Relaxed structures: I4/mcm Mo5Si3(100) on Fm-3m TiN(100)

2 cells of Mo5Si3(100) on 10 of TiN(100), with [001] along [01-2]; the film is strained by −1.8% and −3.3% in the plane and +1.9% along its normal. The learned potential PET-MAD placed the film on the substrate, for up to three pairs of terminations. DFT then relaxed up to 6 Å on each side of the interface, with the rest of the substrate held and the rest of the film rigid, and the same atoms of each slab alone.

The strained slab of I4/mcm Mo5Si3(100) alone (60 Mo and 36 Si atoms), relaxed in r2SCAN+rVV10:
96
Lattice="2.9929 8.9787 0 -8.9787 2.9929 0 0 0 28" pbc="T T F"
Mo -6.243 4.369 6.74
Mo -4.113 6.153 6.745
Mo -4.747 8.858 6.74
Mo -2.616 10.642 6.745
Si -3.852 3.571 7.332
Si -6.505 6.95 7.331
Si -2.355 8.06 7.332
Si -5.008 11.439 7.331
Mo -7.964 4.942 8.429
Mo -2.389 5.578 8.43
Mo -6.468 9.431 8.429
Mo -0.893 10.067 8.43
Si -1.436 1.519 8.88
Si -0.688 3.764 8.882
Si 0.061 6.008 8.88
Si 0.809 8.253 8.882
Mo -5.926 3.016 9.111
Mo -5.178 5.261 9.111
Mo -4.43 7.505 9.111
Mo -3.681 9.75 9.111
Mo -3.064 3.308 9.84
Mo -7.291 7.212 9.839
Mo -1.567 7.798 9.84
Mo -5.795 11.701 9.839
Si -7.054 4.639 10.777
Si -3.302 5.882 10.776
Si -5.558 9.129 10.777
Si -1.805 10.371 10.776
Mo -0.394 2.418 11.233
Mo -0.983 5.11 11.233
Mo 1.103 6.907 11.233
Mo 0.513 9.599 11.233
Mo -4.843 3.901 11.804
Mo -5.513 6.619 11.805
Mo -3.346 8.391 11.804
Mo -4.016 11.109 11.805
Si -2.559 3.143 12.356
Si 1.183 4.384 12.355
Si -1.062 7.633 12.356
Si 2.679 8.873 12.355
Mo -7.569 4.808 13.232
Mo -2.788 5.713 13.231
Mo -6.072 9.297 13.232
Mo -1.291 10.202 13.231
Mo -1.435 1.517 13.994
Si -5.926 3.017 14
Mo -0.687 3.762 14.005
Si -5.178 5.262 13.997
Mo 0.061 6.007 13.994
Si -4.43 7.506 14
Mo 0.809 8.251 14.005
Si -3.681 9.751 13.997
Mo -3.536 3.469 14.766
Mo -6.82 7.051 14.766
Mo -2.04 7.958 14.766
Mo -5.323 11.541 14.766
Si 0.455 2.112 15.638
Si -1.831 5.411 15.636
Si 1.951 6.602 15.638
Si -0.334 9.9 15.636
Mo -6.243 4.37 16.179
Mo -4.109 6.153 16.176
Mo -4.747 8.86 16.179
Mo -2.612 10.642 16.176
Mo -1.695 2.856 16.744
Mo 0.319 4.671 16.748
Mo -0.199 7.345 16.744
Mo 1.815 9.161 16.748
Si -4.023 3.628 17.203
Si -6.332 6.891 17.204
Si -2.527 8.117 17.203
Si -4.835 11.381 17.204
Mo -8.036 4.966 18.141
Mo -2.32 5.559 18.143
Mo -6.539 9.456 18.141
Mo -0.823 10.048 18.143
Mo -5.927 3.016 18.856
Mo -5.176 5.261 18.856
Mo -4.43 7.506 18.856
Mo -3.68 9.75 18.856
Si -1.434 1.522 19.094
Si -0.686 3.764 19.096
Si 0.063 6.012 19.094
Si 0.81 8.254 19.096
Mo -3.128 3.333 19.569
Mo -7.224 7.188 19.575
Mo -1.632 7.822 19.569
Mo -5.727 11.678 19.575
Si -7.208 4.691 20.602
Si -3.153 5.832 20.597
Si -5.712 9.18 20.602
Si -1.657 10.322 20.597
Mo -4.919 3.929 21.257
Mo -5.436 6.597 21.261
Mo -3.423 8.418 21.257
Mo -3.939 11.086 21.261
